Relaxed surfaces of SbNi2Cu3O6 (C2/m)

Miller indices refer to the conventional cell with roughly a = 5.3 Å, b = 9.2 Å, c = 6.1 Å, beta = 106.8°. A slab's termination, or an adsorbate's site, needn't be the most stable one. Unless it was free, the lattice is the bulk crystal's, which may come from another functional.

A (001) slab with CO added as an adsorbate (1 C, 12 Cu, 8 Ni, 25 O and 4 Sb atoms), relaxed in r2SCAN+U with the first 15 atoms held:
50
Lattice="5.2991 0 0 0 9.1795 0 0 0 25.7899" pbc="T T F"
Cu 2.792 6.989 6.491
Cu 3.016 4.334 6.574
Cu 0.548 8.461 6.578
O 4.26 7.853 7.479
O 1.813 0.132 7.666
O 4.376 1.64 7.708
O 1.718 3.312 7.659
O 4.432 4.769 7.779
O 1.677 6.207 7.797
Sb 3.531 0.181 8.65
Ni 0.852 1.663 8.681
Ni 3.515 3.149 8.824
Sb 0.847 4.68 8.771
Ni 3.535 6.219 8.896
Ni 0.927 7.741 8.927
O 5.223 0.087 9.754
O 2.622 1.577 9.779
O 0.018 3.205 9.816
O 0.027 6.187 9.845
O 2.745 7.86 9.79
O 2.55 4.699 9.861
Cu 5.274 0.097 11.605
Cu 2.593 1.541 11.621
Cu 5.238 3.231 11.646
Cu 2.659 7.889 11.64
Cu 2.616 4.661 11.695
Cu 0.045 6.155 11.668
O 0.033 0.092 13.45
O 2.572 1.571 13.469
O 5.164 3.225 13.476
O 2.69 4.649 13.537
O 0.022 6.161 13.488
O 2.564 7.805 13.481
Ni 1.673 3.13 14.392
Ni 4.381 7.715 14.391
Ni 4.366 1.605 14.465
Sb 1.726 0.091 14.574
Sb 4.408 4.757 14.563
Ni 1.771 6.211 14.626
O 0.844 1.609 15.527
O 3.578 6.201 15.547
O 3.413 0.19 15.594
O 0.807 4.586 15.583
O 0.901 7.823 15.629
O 3.734 3.207 15.775
Cu 4.721 8.503 16.662
Cu 0.127 3.01 16.859
Cu 2.464 3.151 17.087
C 1.221 2.993 18.424
O 0.884 2.902 19.525

A (001) slab with CO added as an adsorbate (1 C, 12 Cu, 8 Ni, 25 O and 4 Sb atoms), relaxed in r2SCAN+U with the first 15 atoms held:
50
Lattice="5.2991 0 0 0 9.1795 0 0 0 25.7899" pbc="T T F"
Cu 2.792 6.989 6.491
Cu 3.016 4.334 6.574
Cu 0.548 8.461 6.578
O 4.26 7.853 7.479
O 1.813 0.132 7.666
O 4.376 1.64 7.708
O 1.718 3.312 7.659
O 4.432 4.769 7.779
O 1.677 6.207 7.797
Sb 3.531 0.181 8.65
Ni 0.852 1.663 8.681
Ni 3.515 3.149 8.824
Sb 0.847 4.68 8.771
Ni 3.535 6.219 8.896
Ni 0.927 7.741 8.927
O 5.227 0.089 9.742
O 2.619 1.579 9.777
O 0.02 3.21 9.832
O 0.026 6.189 9.849
O 2.748 7.861 9.784
O 2.552 4.698 9.857
Cu 5.291 0.082 11.58
Cu 2.563 1.585 11.617
Cu 2.703 7.887 11.629
Cu 5.258 3.252 11.674
Cu 2.636 4.659 11.688
Cu 5.256 6.169 11.677
O 0.066 0.079 13.415
O 2.553 1.613 13.467
O 5.2 3.225 13.526
O 2.703 4.676 13.518
O 5.245 6.194 13.504
O 2.59 7.81 13.463
Ni 4.377 1.567 14.301
Sb 1.75 0.096 14.543
Ni 1.733 6.25 14.52
Ni 4.375 7.743 14.483
Ni 1.74 3.183 14.564
Sb 4.407 4.747 14.596
O 3.482 0.158 15.495
O 0.923 1.577 15.595
O 0.827 4.708 15.575
O 3.49 6.187 15.601
O 0.868 7.88 15.614
O 3.436 3.496 15.86
Cu 4.806 2.374 16.557
Cu 4.923 8.998 16.732
Cu 2.5 5.026 16.949
C 2 5.168 18.617
O 1.595 5.257 19.68

A (001) slab with CO added as an adsorbate (1 C, 12 Cu, 8 Ni, 25 O and 4 Sb atoms), relaxed in r2SCAN+U with the first 15 atoms held:
50
Lattice="5.2991 0 0 0 9.1795 0 0 0 25.7899" pbc="T T F"
Cu 2.792 6.989 6.491
Cu 3.016 4.334 6.574
Cu 0.548 8.461 6.578
O 4.26 7.853 7.479
O 1.813 0.132 7.666
O 4.376 1.64 7.708
O 1.718 3.312 7.659
O 4.432 4.769 7.779
O 1.677 6.207 7.797
Sb 3.531 0.181 8.65
Ni 0.852 1.663 8.681
Ni 3.515 3.149 8.824
Sb 0.847 4.68 8.771
Ni 3.535 6.219 8.896
Ni 0.927 7.741 8.927
O 5.224 0.088 9.742
O 2.618 1.581 9.764
O 0.016 3.209 9.823
O 2.746 7.861 9.787
O 2.55 4.701 9.869
O 0.027 6.185 9.86
Cu 5.269 0.096 11.582
Cu 2.588 1.562 11.592
Cu 2.655 7.877 11.633
Cu 5.211 3.301 11.654
Cu 2.632 4.689 11.709
Cu 5.298 6.152 11.698
O 0.03 0.116 13.412
O 2.564 1.609 13.427
O 5.142 3.291 13.493
O 5.27 6.183 13.53
O 2.536 7.81 13.472
O 2.686 4.682 13.56
Ni 1.648 3.16 14.344
Ni 4.357 1.639 14.379
Sb 1.722 0.123 14.524
Ni 4.35 7.753 14.456
Ni 1.737 6.267 14.608
Sb 4.388 4.776 14.655
O 3.456 0.147 15.49
O 0.867 1.667 15.452
O 0.802 4.756 15.638
O 3.513 6.224 15.595
O 0.798 7.952 15.639
O 3.758 3.232 15.853
Cu 2.174 3.949 16.605
Cu 4.909 8.926 16.858
Cu 4.896 2.103 16.967
C 4.808 0.891 18.361
O 4.758 0.699 19.5

A (001) slab (12 Cu, 8 Ni, 24 O and 4 Sb atoms), relaxed in r2SCAN+U with the first 15 atoms held:
48
Lattice="5.2991 0 0 0 9.1795 0 0 0 25.7899" pbc="T T F"
Cu 2.792 6.989 6.491
Cu 3.016 4.334 6.574
Cu 0.548 8.461 6.578
O 4.26 7.853 7.479
O 1.813 0.132 7.666
O 4.376 1.64 7.708
O 1.718 3.312 7.659
O 4.432 4.769 7.779
O 1.677 6.207 7.797
Sb 3.531 0.181 8.65
Ni 0.852 1.663 8.681
Ni 3.515 3.149 8.824
Sb 0.847 4.68 8.771
Ni 3.535 6.219 8.896
Ni 0.927 7.741 8.927
O 5.223 0.088 9.747
O 2.618 1.58 9.765
O 0.017 3.21 9.828
O 2.747 7.86 9.783
O 2.551 4.7 9.863
O 0.027 6.186 9.858
Cu 5.266 0.096 11.591
Cu 2.585 1.557 11.595
Cu 2.679 7.874 11.627
Cu 5.211 3.282 11.664
Cu 2.616 4.682 11.699
Cu 5.295 6.147 11.693
O 0.033 0.108 13.428
O 2.559 1.594 13.432
O 5.138 3.269 13.508
O 2.66 4.672 13.544
O 5.265 6.169 13.522
O 2.569 7.799 13.463
Ni 4.349 1.628 14.398
Ni 1.658 3.147 14.362
Sb 1.738 0.089 14.52
Ni 4.369 7.738 14.464
Sb 4.354 4.772 14.64
Ni 1.732 6.252 14.606
O 3.451 0.18 15.512
O 0.908 1.616 15.491
O 0.768 4.729 15.629
O 3.506 6.23 15.58
O 0.867 7.898 15.63
O 3.633 3.266 15.823
Cu 2.047 3.885 16.7
Cu 4.864 8.91 16.712
Cu 5.102 2.404 16.801
